Relaxed structures: C2/c Cu6Sn5(001) on P43212 SiO2(101)

2 cells of Cu6Sn5(001) on 1 of SiO2(101), with [010] along [010]; the film is strained by +4.3% and +3.9% in the plane and −3.6% along its normal. The learned potential PET-MAD placed the film on the substrate, for up to three pairs of terminations. DFT then relaxed up to 6 Å on each side of the interface, with the rest of the substrate held and the rest of the film rigid, and the same atoms of each slab alone.

The interface (36 Cu, 96 O, 48 Si and 30 Sn atoms), relaxed in r2SCAN+rVV10:
210
Lattice="7.5179 0 0 0 11.4189 0 0 0 50.4" pbc="T T F"
O 4.803 4.947 7.304
O 7.365 4.932 7.837
O 0.718 2.554 8.178
O 4.08 2.351 8.325
Si 3.977 3.881 8.262
O 2.491 4.572 8.297
Si 5.936 5.518 8.282
O 2.806 8.743 8.286
Si 1.002 4.132 8.6
O 6.125 7.071 8.589
Si 0.654 1.101 8.745
O 6.759 0.431 8.8
O 1.96 0.378 9.142
O 5.065 4.58 9.624
Si 2.395 8.376 9.74
Si 6.85 7.88 9.839
O 6.465 9.445 9.766
O 0.909 7.635 9.925
O 4.428 11.129 9.886
Si 6.003 10.952 9.987
O 0.718 4.331 10.144
Si 2.891 11.152 10.365
O 3.453 7.432 10.6
O 2.283 9.732 10.732
O 6.135 7.187 11.115
O 6.557 0.234 11.345
Si 4.95 4.213 11.311
O 2.697 0.737 11.602
O 3.927 3.03 11.661
Si 0.459 4.167 11.71
Si 4.599 7.084 11.651
O 6.407 3.813 11.839
O 4.383 5.519 12.04
O 1.307 2.899 12.201
Si 2.738 2.153 12.359
O 0.865 5.542 12.405
Si 6.617 11.34 12.948
O 4.639 7.941 12.986
O 0.436 10.481 13.199
O 5.306 10.478 13.31
O 0.942 7.956 13.576
O 6.638 1.254 13.841
Si 0.9 6.368 13.792
O 2.869 9.746 13.759
O 2.817 1.837 13.935
Si 4.401 9.269 13.859
Si 1.319 9.447 14.048
O 2.212 5.895 14.597
O 7.082 6.005 14.61
O 6.494 3.496 15.118
Si 6.876 1.942 15.274
O 4.649 5.352 15.263
O 4.783 8.908 15.378
Si 2.44 2.106 15.475
Si 6.199 5.026 15.521
O 1.024 9.643 15.619
O 0.89 1.78 15.733
Si 3.117 5.19 15.723
O 2.735 3.636 15.879
O 3.323 1.127 16.387
O 5.971 1.237 16.399
Si 5.078 9.104 16.949
O 6.575 5.295 17.062
Si 0.642 9.282 17.137
Si 4.659 0.764 17.205
O 2.878 5.878 17.155
O 6.628 8.805 17.237
O 4.701 10.595 17.42
O 1.547 8.072 17.687
O 4.195 8.07 17.797
Si 2.858 7.211 18.049
O 0.88 10.61 18.01
O 4.639 1.471 18.645
Si 6.617 4.87 18.607
O 0.436 4.011 18.858
O 5.306 4.009 18.968
O 0.942 1.486 19.235
O 2.869 3.277 19.418
Si 4.401 2.8 19.518
O 6.638 6.204 19.5
Si 0.9 11.318 19.45
O 2.817 6.786 19.593
Si 1.319 2.977 19.706
O 2.212 10.845 20.256
O 7.082 10.955 20.268
O 6.494 8.445 20.776
Si 6.876 6.892 20.933
O 4.649 10.302 20.922
O 4.783 2.438 21.037
Si 2.44 7.055 21.134
Si 6.199 9.976 21.18
O 1.024 3.174 21.277
O 0.89 6.729 21.392
Si 3.117 10.139 21.381
O 2.735 8.586 21.537
O 3.323 6.076 22.046
O 5.971 6.186 22.058
Si 5.078 2.635 22.607
O 6.575 10.245 22.72
Si 0.642 2.812 22.796
O 2.878 10.827 22.814
O 6.628 2.335 22.896
Si 4.659 5.713 22.863
O 4.701 4.125 23.079
O 1.547 1.603 23.345
O 4.195 1.601 23.456
Si 2.858 0.742 23.707
O 0.88 4.141 23.669
O 0.264 8.494 24.075
Si 6.689 9.677 24.212
O 4.65 6.493 24.268
O 2.778 8.347 24.747
O 5.283 9.056 24.719
O 1.264 6.243 25.046
Si 1.294 7.838 25.116
Si 4.276 7.846 25.056
O 2.874 0.25 25.242
Si 1.171 4.654 25.17
O 7.142 10.865 25.199
O 2.577 4.05 25.709
O 7.51 4.243 26.183
O 6.658 1.761 26.345
Si 7.183 0.252 26.601
O 4.324 7.446 26.612
O 0.793 8.33 26.576
O 4.998 3.795 26.697
Si 2.72 0.469 26.831
Si 6.508 3.258 26.974
Si 3.435 3.52 26.969
O 1.164 0.274 27.208
O 3.202 1.953 27.22
O 3.629 10.885 27.711
O 6.251 10.938 27.688
O 6.529 6.903 27.978
Si 0.507 7.57 27.977
O 1.597 6.368 28.066
Si 5.007 7.426 28.05
O 2.962 4.202 28.365
O 6.815 3.251 28.56
Si 4.972 10.573 28.606
O 4.965 8.911 28.702
O 4.094 6.461 29
Si 2.629 5.622 29.084
O 0.639 8.617 29.167
Cu 0.471 3.724 30.118
Sn 5.554 2.595 30.295
Cu 4.026 9.441 30.622
Cu 5.415 0.007 30.835
Sn 1.736 8.418 30.828
Cu 0.188 1.253 31.142
Cu 1.804 5.629 31.231
Cu 4.119 6.857 31.174
Sn 2.574 0.029 31.448
Sn 6.529 5.575 31.445
Cu 4.065 4.367 31.801
Cu 0.16 10.302 32.004
Sn 1.707 3.106 32.302
Sn 5.615 8.707 32.435
Cu 4.097 1.869 32.717
Cu 0.436 7.49 32.797
Sn 6.473 0.784 33.446
Sn 2.913 6.452 33.505
Cu 0.468 5.138 33.739
Cu 4.114 10.871 33.678
Sn 5.496 3.857 33.95
Sn 1.72 9.549 34.023
Cu 0.453 2.747 34.668
Cu 4.244 8.497 34.734
Sn 2.893 1.654 35.057
Sn 6.688 7.365 35.073
Cu 0.595 0.306 35.624
Cu 4.354 6.016 35.624
Sn 1.927 4.788 36.049
Cu 6.737 4.793 36.048
Cu 2.978 10.502 36.048
Sn 5.686 10.498 36.049
Cu 4.348 3.577 36.486
Cu 0.589 9.286 36.486
Sn 6.691 2.21 37.037
Sn 2.932 7.919 37.037
Cu 4.217 1.074 37.374
Cu 0.458 6.784 37.374
Sn 1.69 0.015 38.128
Sn 5.449 5.725 38.128
Cu 0.421 4.405 38.389
Cu 4.18 10.115 38.389
Sn 2.881 3.022 38.609
Sn 6.64 8.732 38.609
Cu 0.425 2.024 39.41
Cu 4.184 7.733 39.41
Sn 5.486 0.908 39.766
Sn 1.727 6.618 39.766
Cu 3.978 5.224 40.292
Cu 0.219 10.934 40.292
Cu 1.634 4.019 40.607
Cu 5.393 9.728 40.607
Sn 6.388 4.087 40.666
Sn 2.629 9.797 40.666
Cu 3.97 2.798 41.1
Cu 0.211 8.507 41.1
Sn 1.608 1.372 41.837
Sn 5.367 7.082 41.837
Cu 4.109 0.315 41.972
Cu 0.35 6.024 41.972
Cu 0.412 3.54 42.707
Cu 4.171 9.249 42.707
Sn 2.857 4.814 42.851
Sn 6.616 10.524 42.851
Sn 5.701 2.168 43.103
Sn 1.942 7.878 43.103

The slab of P43212 SiO2(101) alone (96 O and 48 Si atoms), relaxed in r2SCAN+rVV10:
144
Lattice="7.5179 0 0 0 11.4189 0 0 0 35.84" pbc="T T F"
O 4.803 4.947 6.85
O 7.365 4.932 7.383
O 0.718 2.554 7.724
Si 3.977 3.881 7.808
O 2.491 4.572 7.843
Si 5.936 5.518 7.828
O 2.806 8.743 7.832
O 4.08 2.351 7.872
Si 1.002 4.132 8.146
O 6.125 7.071 8.135
O 6.759 0.431 8.346
Si 0.654 1.101 8.291
O 1.96 0.378 8.688
O 5.065 4.58 9.17
Si 2.395 8.376 9.286
O 6.465 9.445 9.312
Si 6.85 7.88 9.385
O 4.428 11.129 9.432
O 0.909 7.635 9.471
Si 6.003 10.952 9.533
O 0.718 4.331 9.691
Si 2.891 11.152 9.911
O 3.453 7.432 10.146
O 2.283 9.732 10.279
O 6.135 7.187 10.661
O 6.557 0.234 10.892
Si 4.95 4.213 10.857
O 2.697 0.737 11.148
O 3.927 3.03 11.207
Si 4.599 7.084 11.197
Si 0.459 4.167 11.256
O 6.407 3.813 11.385
O 4.383 5.519 11.586
O 1.307 2.899 11.747
Si 2.738 2.153 11.905
O 0.865 5.542 11.951
O 4.639 7.941 12.532
Si 6.617 11.34 12.494
O 0.436 10.481 12.745
O 5.306 10.478 12.856
O 0.942 7.956 13.122
Si 0.9 6.368 13.338
O 2.869 9.746 13.305
O 6.638 1.254 13.387
Si 4.401 9.269 13.405
O 2.817 1.837 13.481
Si 1.319 9.447 13.594
O 2.212 5.895 14.143
O 7.082 6.005 14.156
O 6.494 3.496 14.664
Si 6.876 1.942 14.82
O 4.649 5.352 14.809
O 4.783 8.908 14.924
Si 2.44 2.106 15.021
Si 6.199 5.026 15.067
O 1.024 9.643 15.165
O 0.89 1.78 15.28
Si 3.117 5.19 15.269
O 2.735 3.636 15.425
O 3.323 1.127 15.933
O 5.971 1.237 15.945
Si 5.078 9.104 16.495
O 6.575 5.295 16.608
O 2.878 5.878 16.701
Si 0.642 9.282 16.683
Si 4.659 0.764 16.751
O 6.628 8.805 16.784
O 4.701 10.595 16.966
O 1.547 8.072 17.233
O 4.195 8.07 17.343
Si 2.858 7.211 17.595
O 0.88 10.61 17.556
O 4.639 1.471 18.191
Si 6.617 4.87 18.153
O 0.436 4.011 18.404
O 5.306 4.009 18.514
O 0.942 1.486 18.781
O 2.869 3.277 18.964
O 6.638 6.204 19.046
Si 0.9 11.318 18.997
Si 4.401 2.8 19.064
O 2.817 6.786 19.139
Si 1.319 2.977 19.252
O 2.212 10.845 19.802
O 7.082 10.955 19.814
O 6.494 8.445 20.322
Si 6.876 6.892 20.479
O 4.649 10.302 20.468
O 4.783 2.438 20.583
Si 2.44 7.055 20.68
Si 6.199 9.976 20.726
O 1.024 3.174 20.823
O 0.89 6.729 20.938
Si 3.117 10.139 20.927
O 2.735 8.586 21.084
O 3.323 6.076 21.592
O 5.971 6.186 21.604
Si 5.078 2.635 22.154
Si 0.642 2.812 22.342
O 6.575 10.245 22.267
O 6.628 2.335 22.442
Si 4.659 5.713 22.409
O 2.878 10.827 22.36
O 4.701 4.125 22.625
O 1.547 1.603 22.891
O 4.195 1.601 23.002
O 0.88 4.141 23.215
Si 2.858 0.742 23.253
O 4.576 6.506 23.809
Si 6.451 9.92 23.844
O 5.038 9.122 23.886
O 0.682 6.608 24.091
Si 0.803 5.042 24.527
O 0.161 9.079 24.541
Si 4.276 7.882 24.565
O 2.698 8.245 24.692
O 6.328 11.296 24.651
O 2.793 0.411 24.845
Si 1.149 7.869 24.959
O 2.306 4.913 25.134
O 6.035 2.378 25.322
O 7.098 4.736 25.498
Si 6.585 0.967 25.823
O 4.932 7.775 26.027
Si 2.184 1.098 26.192
O 0.613 0.9 26.256
O 4.607 4.392 26.299
O 2.63 2.618 26.391
Si 6.131 3.7 26.376
Si 3.031 4.185 26.382
O 1.107 7.376 26.606
O 5.637 0.409 27.068
O 2.942 0.225 27.386
Si 4.378 11.027 27.454
O 2.308 4.973 27.638
Si 4.77 7.963 27.599
O 6.647 3.246 27.748
Si 2.043 6.53 27.847
O 4.487 9.556 27.939
O 0.209 9.629 27.951
O 3.462 7.221 28.104
Si 0.085 8.123 28.149
O 6.12 7.462 28.282
O 1.022 7.053 28.974

The strained slab of C2/c Cu6Sn5(001) alone (36 Cu and 30 Sn atoms), relaxed in r2SCAN+rVV10:
66
Lattice="7.5179 0 0 0 11.4189 0 0 0 25.92" pbc="T T F"
Sn 5.41 2.324 6.583
Sn 1.651 8.034 6.583
Cu 0.136 3.586 6.723
Cu 3.895 9.295 6.723
Cu 0.2 1.104 7.317
Cu 3.959 6.813 7.318
Sn 6.381 5.646 7.539
Sn 2.622 11.355 7.538
Cu 1.624 5.518 7.592
Cu 5.381 11.227 7.592
Cu 4.001 4.366 7.953
Cu 0.241 10.076 7.954
Sn 1.794 2.983 8.515
Sn 5.552 8.693 8.516
Cu 4.154 1.82 8.905
Cu 0.395 7.53 8.905
Sn 6.582 0.795 9.672
Sn 2.823 6.504 9.672
Cu 0.379 5.152 9.912
Cu 4.138 10.861 9.912
Sn 5.484 3.847 10.091
Sn 1.725 9.557 10.092
Cu 0.476 2.757 10.864
Cu 4.235 8.466 10.864
Sn 2.905 1.635 11.216
Sn 6.664 7.345 11.217
Cu 0.594 0.27 11.782
Cu 4.353 5.98 11.782
Sn 1.926 4.752 12.206
Cu 6.735 4.757 12.206
Cu 2.976 10.466 12.206
Sn 5.685 10.462 12.206
Cu 4.346 3.541 12.643
Cu 0.587 9.251 12.643
Sn 6.69 2.174 13.195
Sn 2.931 7.883 13.195
Cu 4.216 1.038 13.532
Cu 0.457 6.748 13.532
Sn 5.448 5.689 14.286
Sn 1.689 11.398 14.286
Cu 0.419 4.369 14.547
Cu 4.178 10.079 14.547
Sn 2.88 2.986 14.767
Sn 6.638 8.696 14.767
Cu 0.423 1.988 15.568
Cu 4.182 7.697 15.568
Sn 5.484 0.872 15.924
Sn 1.725 6.582 15.924
Cu 3.976 5.189 16.45
Cu 0.217 10.898 16.45
Cu 1.632 3.983 16.765
Sn 6.387 4.051 16.824
Cu 5.391 9.692 16.765
Sn 2.628 9.761 16.824
Cu 3.968 2.762 17.258
Cu 0.209 8.471 17.258
Sn 1.606 1.336 17.995
Sn 5.365 7.046 17.995
Cu 4.107 0.279 18.13
Cu 0.348 5.989 18.13
Cu 0.411 3.504 18.865
Cu 4.17 9.213 18.865
Sn 2.856 4.778 19.009
Sn 6.615 10.488 19.009
Sn 5.7 2.132 19.261
Sn 1.941 7.842 19.261

The interface (36 Cu, 96 O, 48 Si and 30 Sn atoms), relaxed in r2SCAN+rVV10:
210
Lattice="7.5179 0 0 0 11.4189 0 0 0 50.4" pbc="T T F"
O 4.803 4.947 7.125
O 7.365 4.932 7.657
O 0.718 2.554 7.998
O 4.08 2.351 8.146
Si 3.977 3.881 8.082
O 2.491 4.572 8.117
Si 5.936 5.518 8.102
O 2.806 8.743 8.107
Si 1.002 4.132 8.421
O 6.125 7.071 8.409
O 6.759 0.431 8.621
Si 0.654 1.101 8.565
O 1.96 0.378 8.962
O 5.065 4.58 9.444
Si 2.395 8.376 9.56
O 6.465 9.445 9.586
O 0.909 7.635 9.746
Si 6.85 7.88 9.66
O 4.428 11.129 9.707
Si 6.003 10.952 9.807
O 0.718 4.331 9.965
Si 2.891 11.152 10.185
O 3.453 7.432 10.42
O 2.283 9.732 10.553
O 6.135 7.187 10.935
Si 4.95 4.213 11.132
O 6.557 0.234 11.166
O 2.697 0.737 11.422
O 3.927 3.03 11.481
Si 0.459 4.167 11.53
Si 4.599 7.084 11.471
O 6.407 3.813 11.659
O 4.383 5.519 11.86
O 1.307 2.899 12.021
Si 2.738 2.153 12.179
O 0.865 5.542 12.225
O 4.639 7.941 12.807
Si 6.617 11.34 12.768
O 0.436 10.481 13.019
O 5.306 10.478 13.13
O 0.942 7.956 13.396
Si 0.9 6.368 13.612
O 2.869 9.746 13.579
O 6.638 1.254 13.662
Si 4.401 9.269 13.679
O 2.817 1.837 13.755
Si 1.319 9.447 13.868
O 2.212 5.895 14.418
O 7.082 6.005 14.43
O 6.494 3.496 14.938
Si 6.876 1.942 15.094
O 4.649 5.352 15.083
O 4.783 8.908 15.198
Si 2.44 2.106 15.295
Si 6.199 5.026 15.342
O 1.024 9.643 15.439
Si 3.117 5.19 15.543
O 0.89 1.78 15.554
O 2.735 3.636 15.699
O 3.323 1.127 16.207
O 5.971 1.237 16.22
Si 5.078 9.104 16.769
O 6.575 5.295 16.882
Si 4.659 0.764 17.025
O 2.878 5.878 16.976
Si 0.642 9.282 16.958
O 6.628 8.805 17.058
O 4.701 10.595 17.241
O 1.547 8.072 17.507
O 4.195 8.07 17.618
O 0.88 10.61 17.831
Si 2.858 7.211 17.869
Si 6.617 4.87 18.427
O 4.639 1.471 18.465
O 0.436 4.011 18.678
O 5.306 4.009 18.789
O 0.942 1.486 19.055
O 2.869 3.277 19.238
Si 4.401 2.8 19.338
O 6.638 6.204 19.32
Si 0.9 11.318 19.271
O 2.817 6.786 19.414
Si 1.319 2.977 19.527
O 2.212 10.845 20.076
O 7.082 10.955 20.089
O 6.494 8.445 20.597
O 4.649 10.302 20.742
Si 6.876 6.892 20.753
O 4.783 2.438 20.857
Si 2.44 7.055 20.954
Si 6.199 9.976 21
O 1.024 3.174 21.098
O 0.89 6.729 21.212
Si 3.117 10.139 21.202
O 2.735 8.586 21.358
O 3.323 6.076 21.866
O 5.971 6.186 21.878
Si 5.078 2.635 22.428
O 6.575 10.245 22.541
Si 0.642 2.812 22.616
O 2.878 10.827 22.634
O 6.628 2.335 22.716
Si 4.659 5.713 22.684
O 4.701 4.125 22.899
O 1.547 1.603 23.166
O 4.195 1.601 23.276
Si 2.858 0.742 23.527
O 0.88 4.141 23.489
O 0.263 8.543 24.024
O 5.09 8.915 24.048
Si 6.552 9.603 23.996
O 4.607 6.339 24.159
Si 4.347 7.755 24.869
O 2.771 8.072 24.899
Si 0.877 4.611 25.039
O 2.797 0.299 25.081
O 0.897 6.217 25.054
Si 1.195 7.793 25.106
O 6.678 10.724 25.134
O 2.213 4.033 25.739
O 7.093 4.081 25.821
O 6.386 1.602 26.332
O 5.085 7.705 26.296
Si 6.88 0.083 26.529
O 4.642 3.556 26.486
O 0.766 8.445 26.518
Si 2.463 0.387 26.658
Si 6.182 3.15 26.785
O 0.919 0.04 26.945
Si 3.106 3.411 26.921
O 2.734 1.878 27.218
O 3.413 10.791 27.48
O 6.029 10.791 27.716
Si 5.272 7.492 27.872
O 1.83 6.651 28.043
Si 0.763 7.891 28.03
O 6.544 3.362 28.328
O 2.796 4.198 28.323
O 4.466 6.162 28.302
O 6.804 7.268 28.313
Si 4.635 10.415 28.499
O 4.628 8.77 28.628
Si 2.966 5.746 28.749
O 1.114 9.069 29.04
Sn 6.358 3.403 30.322
Sn 6.77 0.462 30.719
Sn 2.191 9.351 30.708
Cu 4.291 10.98 30.743
Cu 0.469 5.21 31.142
Sn 2.893 6.493 31.175
Cu 4.356 1.995 31.692
Sn 1.787 3.038 31.93
Cu 0.432 7.619 31.971
Sn 5.538 8.786 31.99
Cu 4.054 4.388 32.648
Cu 0.386 10.148 32.583
Sn 2.783 0.072 33.007
Cu 5.463 11.4 33.032
Sn 6.426 5.636 33.185
Cu 1.663 5.662 33.252
Cu 0.306 1.152 33.419
Cu 4.047 6.837 33.502
Sn 5.53 2.542 34.028
Sn 1.8 8.294 34.13
Cu 0.476 3.647 34.322
Cu 4.244 9.411 34.328
Sn 6.76 10.4 35.043
Sn 2.967 4.648 35.16
Cu 4.242 0.365 35.347
Cu 0.453 6.048 35.425
Sn 1.734 1.673 35.639
Sn 5.493 7.382 35.639
Cu 4.283 2.716 36.393
Cu 0.524 8.425 36.393
Sn 6.765 3.843 36.725
Sn 3.006 9.553 36.725
Cu 4.413 5.208 37.285
Cu 0.654 10.917 37.285
Cu 3.037 0.722 37.708
Sn 5.745 0.726 37.709
Sn 1.986 6.436 37.709
Cu 6.796 6.431 37.708
Cu 0.648 1.937 38.146
Cu 4.407 7.647 38.146
Sn 2.991 3.304 38.697
Sn 6.75 9.014 38.697
Cu 0.545 4.426 39.049
Cu 4.304 10.135 39.049
Sn 5.567 5.522 39.843
Sn 1.808 11.231 39.843
Cu 4.205 1.107 40.022
Cu 0.446 6.817 40.022
Sn 6.647 2.443 40.248
Sn 2.888 8.153 40.248
Cu 4.229 3.501 41.005
Cu 0.47 9.21 41.005
Sn 1.849 4.664 41.403
Sn 5.608 10.374 41.403
Cu 0.306 0.324 41.974
Cu 4.065 6.033 41.974
Cu 5.428 1.491 42.339
Cu 1.669 7.2 42.339
Sn 2.672 1.634 42.378
Sn 6.431 7.344 42.378
Cu 0.286 2.791 42.602
Cu 4.045 8.501 42.602
Cu 0.2 5.284 43.215
Cu 3.958 10.993 43.215
Sn 5.503 4.007 43.286
Sn 1.745 9.716 43.286

The strained slab of C2/c Cu6Sn5(001) alone (36 Cu and 30 Sn atoms), relaxed in r2SCAN+rVV10:
66
Lattice="7.5179 0 0 0 11.4189 0 0 0 25.92" pbc="T T F"
Sn 5.899 3.804 6.711
Sn 2.139 9.514 6.711
Sn 6.72 0.804 6.861
Sn 2.961 6.514 6.861
Cu 0.53 5.273 7.048
Cu 4.289 10.983 7.048
Cu 4.23 2.004 7.804
Cu 0.471 7.714 7.804
Sn 1.694 3.057 7.876
Sn 5.453 8.766 7.876
Cu 4.065 4.476 8.582
Cu 0.306 10.186 8.582
Cu 5.514 0.015 9.136
Sn 2.752 0.05 9.121
Cu 1.755 5.724 9.136
Sn 6.511 5.76 9.121
Cu 0.321 1.185 9.418
Cu 4.08 6.894 9.418
Sn 5.593 2.588 10.007
Sn 1.834 8.297 10.007
Cu 0.523 3.721 10.322
Cu 4.282 9.431 10.322
Sn 3.019 4.702 11.092
Sn 6.778 10.411 11.092
Cu 4.279 0.37 11.388
Cu 0.52 6.079 11.388
Sn 1.766 1.709 11.623
Sn 5.525 7.418 11.623
Cu 4.315 2.752 12.377
Cu 0.556 8.462 12.377
Sn 6.796 3.879 12.709
Sn 3.037 9.589 12.709
Cu 4.445 5.244 13.269
Cu 0.686 10.954 13.269
Cu 3.068 0.758 13.692
Sn 5.777 0.762 13.693
Sn 2.018 6.472 13.693
Cu 6.827 6.467 13.692
Cu 0.679 1.974 14.13
Cu 4.438 7.683 14.13
Sn 3.023 3.341 14.681
Sn 6.782 9.05 14.681
Cu 0.577 4.462 15.033
Cu 4.336 10.171 15.033
Sn 5.599 5.558 15.827
Sn 1.84 11.268 15.827
Cu 4.237 1.143 16.006
Cu 0.478 6.853 16.006
Sn 6.679 2.48 16.232
Sn 2.92 8.189 16.232
Cu 4.261 3.537 16.989
Cu 0.502 9.247 16.989
Sn 1.88 4.701 17.387
Sn 5.639 10.41 17.387
Cu 0.338 0.36 17.958
Cu 4.097 6.07 17.958
Cu 5.459 1.527 18.323
Cu 1.7 7.237 18.323
Sn 2.703 1.671 18.362
Sn 6.462 7.38 18.362
Cu 0.318 2.827 18.586
Cu 4.077 8.537 18.586
Cu 0.231 5.32 19.199
Cu 3.99 11.03 19.199
Sn 5.535 4.043 19.27
Sn 1.776 9.752 19.27

The interface (36 Cu, 96 O, 48 Si and 30 Sn atoms), relaxed in r2SCAN+rVV10:
210
Lattice="7.5179 0 0 0 11.4189 0 0 0 50.4" pbc="T T F"
O 4.803 4.947 7.124
O 7.365 4.932 7.657
O 0.718 2.554 7.998
O 4.08 2.351 8.146
Si 3.977 3.881 8.082
O 2.491 4.572 8.117
Si 5.936 5.518 8.102
O 2.806 8.743 8.106
Si 1.002 4.132 8.42
O 6.125 7.071 8.409
O 6.759 0.431 8.62
Si 0.654 1.101 8.565
O 1.96 0.378 8.962
O 5.065 4.58 9.444
Si 2.395 8.376 9.56
O 6.465 9.445 9.586
O 0.909 7.635 9.745
Si 6.85 7.88 9.659
O 4.428 11.129 9.706
Si 6.003 10.952 9.807
O 0.718 4.331 9.965
Si 2.891 11.152 10.185
O 3.453 7.432 10.42
O 2.283 9.732 10.553
O 6.135 7.187 10.935
Si 4.95 4.213 11.132
O 6.557 0.234 11.166
O 2.697 0.737 11.422
O 3.927 3.03 11.481
Si 0.459 4.167 11.53
Si 4.599 7.084 11.471
O 6.407 3.813 11.659
O 4.383 5.519 11.86
O 1.307 2.899 12.021
Si 2.738 2.153 12.179
O 0.865 5.542 12.225
O 4.639 7.941 12.806
Si 6.617 11.34 12.768
O 0.436 10.481 13.019
O 5.306 10.478 13.13
O 0.942 7.956 13.396
Si 0.9 6.368 13.612
O 2.869 9.746 13.579
O 6.638 1.254 13.661
Si 4.401 9.269 13.679
O 2.817 1.837 13.755
Si 1.319 9.447 13.868
O 2.212 5.895 14.417
O 7.082 6.005 14.43
O 6.494 3.496 14.938
Si 6.876 1.942 15.094
O 4.649 5.352 15.083
O 4.783 8.908 15.198
Si 2.44 2.106 15.295
Si 6.199 5.026 15.341
O 1.024 9.643 15.439
Si 3.117 5.19 15.543
O 0.89 1.78 15.553
O 2.735 3.636 15.699
O 3.323 1.127 16.207
O 5.971 1.237 16.219
Si 5.078 9.104 16.769
O 6.575 5.295 16.882
Si 4.659 0.764 17.025
O 2.878 5.878 16.975
Si 0.642 9.282 16.957
O 6.628 8.805 17.058
O 4.701 10.595 17.24
O 1.547 8.072 17.507
O 4.195 8.07 17.618
O 0.88 10.61 17.83
Si 2.858 7.211 17.869
Si 6.617 4.87 18.427
O 4.639 1.471 18.465
O 0.436 4.011 18.678
O 5.306 4.009 18.788
O 0.942 1.486 19.055
O 2.869 3.277 19.238
Si 4.401 2.8 19.338
O 6.638 6.204 19.32
Si 0.9 11.318 19.271
O 2.817 6.786 19.413
Si 1.319 2.977 19.526
O 2.212 10.845 20.076
O 7.082 10.955 20.088
O 6.494 8.445 20.596
O 4.649 10.302 20.742
Si 6.876 6.892 20.753
O 4.783 2.438 20.857
Si 2.44 7.055 20.954
Si 6.199 9.976 21
O 1.024 3.174 21.097
O 0.89 6.729 21.212
Si 3.117 10.139 21.201
O 2.735 8.586 21.358
O 3.323 6.076 21.866
O 5.971 6.186 21.878
Si 5.078 2.635 22.428
O 6.575 10.245 22.541
Si 0.642 2.812 22.616
O 2.878 10.827 22.634
O 6.628 2.335 22.716
Si 4.659 5.713 22.683
O 4.701 4.125 22.899
O 1.547 1.603 23.166
O 4.195 1.601 23.276
Si 2.858 0.742 23.527
O 0.88 4.141 23.489
O 0.381 8.601 23.948
Si 6.701 9.687 24.031
O 4.66 6.417 24.133
O 5.289 8.991 24.367
O 2.853 8.225 24.772
O 1.128 6.244 24.901
Si 4.39 7.792 24.925
Si 1.095 4.646 25.007
Si 1.314 7.828 25.004
O 2.811 0.244 25.051
O 6.979 10.858 25.103
O 2.515 4.076 25.541
O 7.447 4.181 26.012
O 6.578 1.724 26.326
O 0.816 8.344 26.444
Si 7.081 0.207 26.525
O 4.933 3.748 26.462
O 4.778 7.559 26.47
Si 2.628 0.441 26.633
Si 3.378 3.495 26.769
Si 6.429 3.253 26.868
O 1.092 0.201 27.044
O 3.084 1.934 27.04
O 3.568 10.812 27.423
O 6.185 10.892 27.663
Si 5.163 7.538 28.012
Si 0.816 7.799 27.957
O 1.754 6.479 28.068
O 2.967 4.203 28.176
O 6.764 7.352 28.254
O 6.693 3.365 28.446
Si 4.798 10.602 28.47
O 4.34 6.373 28.756
O 4.824 8.96 28.775
O 1.359 8.973 28.883
Si 2.857 5.656 28.97
Cu 3.184 3.145 30.226
Sn 5.771 3.648 30.246
Cu 6.312 8.553 30.352
Sn 4.121 0.698 30.665
Sn 1.133 9.541 30.805
Cu 2.362 5.295 31.141
Sn 7.443 6.358 31.224
Cu 6.405 10.843 31.201
Cu 6.471 1.782 32.018
Sn 1.34 2.979 32.096
Cu 2.486 7.586 32.069
Sn 4.92 8.642 32.438
Cu 2.765 10.186 32.684
Cu 6.52 4.309 32.831
Cu 4.998 11.411 33.164
Sn 4.009 5.548 33.264
Cu 1.266 5.58 33.355
Sn 0.349 11.348 33.423
Cu 2.746 1.108 33.704
Cu 6.432 6.724 33.77
Sn 4.996 2.521 34.201
Sn 1.197 8.199 34.259
Cu 2.5 3.593 34.539
Cu 6.299 9.366 34.561
Sn 3.773 10.355 35.252
Sn 0.025 4.599 35.36
Cu 6.246 0.289 35.572
Cu 2.487 5.999 35.572
Sn 1.232 1.622 35.841
Sn 4.99 7.331 35.841
Cu 6.201 2.665 36.595
Cu 2.442 8.374 36.595
Sn 3.719 3.792 36.927
Sn 7.478 9.501 36.927
Cu 6.07 5.157 37.487
Cu 2.312 10.866 37.487
Sn 4.739 0.675 37.911
Cu 7.447 0.67 37.91
Sn 0.98 6.384 37.911
Cu 3.688 6.38 37.91
Cu 2.318 1.886 38.348
Cu 6.077 7.596 38.348
Sn 0.004 3.274 38.93
Sn 3.763 8.984 38.93
Cu 2.41 4.392 39.241
Cu 6.169 10.101 39.241
Sn 4.935 5.442 40.033
Sn 1.176 11.152 40.033
Cu 6.285 1.05 40.212
Cu 2.526 6.759 40.212
Sn 3.861 2.431 40.38
Sn 0.102 8.14 40.38
Cu 6.311 3.419 41.262
Cu 2.552 9.129 41.262
Sn 1.32 4.581 41.771
Sn 5.079 10.291 41.771
Cu 2.734 0.11 42.151
Cu 6.493 5.819 42.151
Cu 5.019 1.449 42.466
Cu 1.261 7.158 42.466
Sn 0.208 1.392 42.587
Sn 3.967 7.102 42.587
Cu 2.603 2.5 42.705
Cu 6.362 8.21 42.705
Sn 4.641 4.044 43.295
Sn 0.882 9.753 43.295
